Relaxed surfaces of NdCuBi2 (P4/nmm)

Miller indices refer to the conventional cell with roughly a = 4.6 Å, c = 9.9 Å. A slab's termination, or an adsorbate's site, needn't be the most stable one. Unless it was free, the lattice is the bulk crystal's, which may come from another functional.

A (001) slab (4 Bi, 2 Cu and 2 Nd atoms), relaxed in RPBE with the first 5 atoms held:
8
Lattice="4.6399 0 0 0 4.6399 0 0 0 22.9245" pbc="T T F"
Nd 1.16 1.16 6.945
Bi 3.48 3.48 6.996
Cu 3.48 1.16 8.893
Cu 1.16 3.48 8.893
Bi 1.16 1.16 10.501
Nd 3.48 3.48 11.311
Bi 3.48 1.16 13.957
Bi 1.16 3.48 13.957

A (001) slab with H added as an adsorbate (8 Bi, 4 Cu, 1 H and 4 Nd atoms), relaxed in RPBE with the first 8 atoms held:
17
Lattice="4.6399 4.6399 0 -4.6399 4.6399 0 0 0 22.9245" pbc="T T F"
Bi -1.16 1.16 6.492
Bi -3.48 3.48 6.492
Bi 1.16 3.48 6.492
Bi -1.16 5.8 6.492
Nd -1.16 3.48 9.148
Nd 3.48 3.48 9.148
Bi 1.16 1.16 9.924
Bi 1.16 5.8 9.924
Cu -1.16 1.16 11.518
Cu -3.48 3.48 11.543
Cu 1.16 3.48 11.543
Cu -1.16 5.8 11.505
Bi -1.16 3.689 13.299
Bi -1.16 7.911 13.299
Nd 0.863 1.16 13.681
Nd 1.456 5.8 13.681
H -1.16 1.16 14.917

A (001) slab with H added as an adsorbate (8 Bi, 4 Cu, 1 H and 4 Nd atoms), relaxed in RPBE with the first 10 atoms held:
17
Lattice="4.6399 4.6399 0 -4.6399 4.6399 0 0 0 22.9245" pbc="T T F"
Nd 1.16 1.16 6.945
Nd 1.16 5.8 6.945
Bi -1.16 3.48 6.996
Bi 3.48 3.48 6.996
Cu -1.16 1.16 8.893
Cu -3.48 3.48 8.893
Cu 1.16 3.48 8.893
Cu -1.16 5.8 8.893
Bi 1.16 1.16 10.501
Bi 1.16 5.8 10.501
Nd -1.171 3.485 11.438
Nd -1.149 8.125 11.438
H 1.16 3.467 12.327
Bi -1.078 1.117 14.08
Bi -3.48 3.489 14.103
Bi -1.242 5.756 14.08
Bi 1.16 3.698 14.284

A (001) slab with H added as an adsorbate (8 Bi, 4 Cu, 1 H and 4 Nd atoms), relaxed in RPBE with the first 10 atoms held:
17
Lattice="4.6399 4.6399 0 -4.6399 4.6399 0 0 0 22.9245" pbc="T T F"
Nd 1.16 1.16 6.945
Nd 1.16 5.8 6.945
Bi -1.16 3.48 6.996
Bi 3.48 3.48 6.996
Cu -1.16 1.16 8.893
Cu -3.48 3.48 8.893
Cu 1.16 3.48 8.893
Cu -1.16 5.8 8.893
Bi 1.16 1.16 10.501
Bi 1.16 5.8 10.501
Nd -1.095 3.473 11.369
Nd 3.415 3.473 11.369
Bi -3.48 4.065 13.882
Bi 1.16 3.385 14.03
Bi -0.878 5.871 14.016
Bi 3.198 5.871 14.016
H 1.16 8.058 15.578

A (001) slab (8 Bi, 4 Cu and 4 Nd atoms), relaxed in RPBE with the first 8 atoms held:
16
Lattice="4.6399 4.6399 0 -4.6399 4.6399 0 0 0 22.9245" pbc="T T F"
Bi -1.16 1.16 6.492
Bi -3.48 3.48 6.492
Bi 1.16 3.48 6.492
Bi -1.16 5.8 6.492
Nd -1.16 3.48 9.148
Nd 3.48 3.48 9.148
Bi 1.16 1.16 9.924
Bi 1.16 5.8 9.924
Cu -1.16 1.16 11.522
Cu -3.479 3.48 11.524
Cu 1.16 3.48 11.524
Cu -1.16 5.799 11.528
Bi -1.16 3.481 13.414
Bi 3.48 3.479 13.413
Nd 1.158 1.16 13.48
Nd 1.162 5.8 13.48

A (001) slab (8 Bi, 4 Cu and 4 Nd atoms), relaxed in RPBE with the first 8 atoms held:
16
Lattice="4.6399 4.6399 0 -4.6399 4.6399 0 0 0 22.9245" pbc="T T F"
Bi -1.16 1.16 6.492
Bi -3.48 3.48 6.492
Bi 1.16 3.48 6.492
Bi -1.16 5.8 6.492
Nd -1.16 3.48 9.148
Nd 3.48 3.48 9.148
Bi 1.16 1.16 9.924
Bi 1.16 5.8 9.924
Cu 1.548 3.48 11.587
Cu 3.479 5.403 11.591
Cu -1.161 6.196 11.591
Cu 0.768 8.12 11.589
Bi -1.161 3.48 13.006
Nd 1.159 1.16 13.538
Nd 1.159 5.8 13.538
Bi 3.479 3.48 14.033

A (001) slab with H added as an adsorbate (8 Bi, 4 Cu, 1 H and 4 Nd atoms), relaxed in RPBE with the first 8 atoms held:
17
Lattice="4.6399 4.6399 0 -4.6399 4.6399 0 0 0 22.9245" pbc="T T F"
Bi -1.16 1.16 6.492
Bi -3.48 3.48 6.492
Bi 1.16 3.48 6.492
Bi -1.16 5.8 6.492
Nd -1.16 3.48 9.148
Nd 3.48 3.48 9.148
Bi 1.16 1.16 9.924
Bi 1.16 5.8 9.924
Cu -1.16 1.491 11.512
Cu -3.021 3.501 11.612
Cu 0.7 3.501 11.612
Cu -1.16 5.454 11.579
Bi -1.16 8.04 12.753
Nd 0.814 1.195 13.714
Nd 1.507 5.835 13.714
Bi -1.16 3.893 13.938
H 3.48 5.669 14.905

A (001) slab with O added as an adsorbate (8 Bi, 4 Cu, 4 Nd and 1 O atoms), relaxed in RPBE with the first 8 atoms held:
17
Lattice="4.6399 4.6399 0 -4.6399 4.6399 0 0 0 22.9245" pbc="T T F"
Bi -1.16 1.16 6.492
Bi -3.48 3.48 6.492
Bi 1.16 3.48 6.492
Bi -1.16 5.8 6.492
Nd -1.16 3.48 9.148
Nd 3.48 3.48 9.148
Bi 1.16 1.16 9.924
Bi 1.16 5.8 9.924
Cu -3.48 3.48 11.4
Cu -1.16 1.16 11.569
Cu 1.16 3.48 11.567
Cu -1.16 5.8 11.569
Bi -1.442 3.48 13.17
Bi -0.878 8.12 13.17
Nd 1.16 1.656 14.022
Nd 1.16 5.303 14.022
O 1.16 3.48 15.215

A (001) slab with CO added as an adsorbate (8 Bi, 1 C, 4 Cu, 4 Nd and 1 O atoms), relaxed in RPBE with the first 8 atoms held:
18
Lattice="4.6399 4.6399 0 -4.6399 4.6399 0 0 0 22.9245" pbc="T T F"
Bi -1.16 1.16 6.492
Bi -3.48 3.48 6.492
Bi 1.16 3.48 6.492
Bi -1.16 5.8 6.492
Nd -1.16 3.48 9.148
Nd 3.48 3.48 9.148
Bi 1.16 1.16 9.924
Bi 1.16 5.8 9.924
Cu -1.147 1.168 11.537
Cu -3.48 3.49 11.534
Cu 1.16 3.465 11.537
Cu -1.173 5.807 11.537
Bi -1.162 3.482 13.459
Bi 3.481 3.482 13.459
Nd 1.16 5.801 13.515
Nd 1.16 1.163 13.591
C 1.16 1.412 16.222
O 1.16 1.54 17.369

A (001) slab with O added as an adsorbate (8 Bi, 4 Cu, 4 Nd and 1 O atoms), relaxed in RPBE with the first 8 atoms held:
17
Lattice="4.6399 4.6399 0 -4.6399 4.6399 0 0 0 22.9245" pbc="T T F"
Bi -1.16 1.16 6.492
Bi -3.48 3.48 6.492
Bi 1.16 3.48 6.492
Bi -1.16 5.8 6.492
Nd -1.16 3.48 9.148
Nd 3.48 3.48 9.148
Bi 1.16 1.16 9.924
Bi 1.16 5.8 9.924
Cu 3.482 5.5 11.489
Cu -1.16 6.121 11.532
Cu 1.631 3.467 11.661
Cu 0.687 8.107 11.665
Bi -1.161 3.423 12.628
Bi 3.47 4.036 13.804
Nd -2.968 5.839 13.996
Nd 0.633 5.845 14.005
O -1.17 5.656 15.195
